Crystal record: Zn2Co2CuO5 (Amm2)

This crystal was modelled from Ca2Cu3O5 (Cmmm; itself a constructed crystal) by replacing 66.7% of the Cu by Co in an ordered pattern, then replacing Ca by Zn.

Structure relaxed by r2SCAN in the program VASP. Relaxed separately: PBEsol (VASP).

Computing times, on virtual CPUs of a shared Intel Xeon server
Method | k-points | One run
r2SCAN (VASP) | 11×9×9 | 9.8 min on 16 CPUs
PBEsol (VASP) | 11×9×9 | 2.6 min on 12 CPUs
One run is the wall time to compute the 10-atom cell from scratch, at fixed geometry with those k-points, plus any analysis of its bands, orbitals and charges, which differs between methods.

A machine-learned potential finds that this structure, once disturbed, distorts and gains at least 268 meV per atom. r2SCAN tends to overstate a metal's moments. r2SCAN often misses the gap of magnetic compounds like this one. The density of states is a broadened average over interpolated bands, and can be 20% or more from the value at the Fermi level itself. The spins were started parallel, and another order may lie lower. A review of the runs doubts the density of states from r2SCAN (VASP), as the average over energy may be far from the value at the Fermi level itself, and can even change the other way.

The crystal is orthorhombic (Amm2). Its primitive cell in JSON:
{"lattice_angstrom": [[0.0, -2.8651, 0.0], [-3.8468, 0.0, 0.0], [-1.9234, 0.0, -9.2429]], "species": ["O", "O", "O", "O", "O", "Zn", "Zn", "Co", "Co", "Cu"], "fractional": [[0.5, 0.0006, 0.9989], [0.5, 0.8048, 0.3903], [0.5, 0.1915, 0.617], [0.5, 0.6004, 0.7992], [0.5, 0.4022, 0.1957], [0.0, 0.8983, 0.2035], [0.0, 0.1016, 0.7969], [0.5, 0.5006, 0.9989], [0.5, 0.7004, 0.5992], [0.5, 0.2997, 0.4006]]}

Formation energy (eV/atom): r2SCAN gives −0.896, PBEsol gives −0.751
Spin moment per atom (μB): r2SCAN gives 0.46, PBEsol gives 0.38
Volume per atom (Å³): r2SCAN gives 10.19, PBEsol gives 9.88
Density of states at E_F (states/eV per atom): r2SCAN gives 0.33, PBEsol gives 0.63

It has no band gap in r2SCAN, and the states at the Fermi level are mainly Co d. PBEsol+DMFT in the program w2dynamics has no result, as it moved more charge than its fixed density allows.

At 0 K, the machine-learned potential PET-OMat-S finds it unstable, with imaginary vibration at the zone centre (down to 266i cm⁻¹).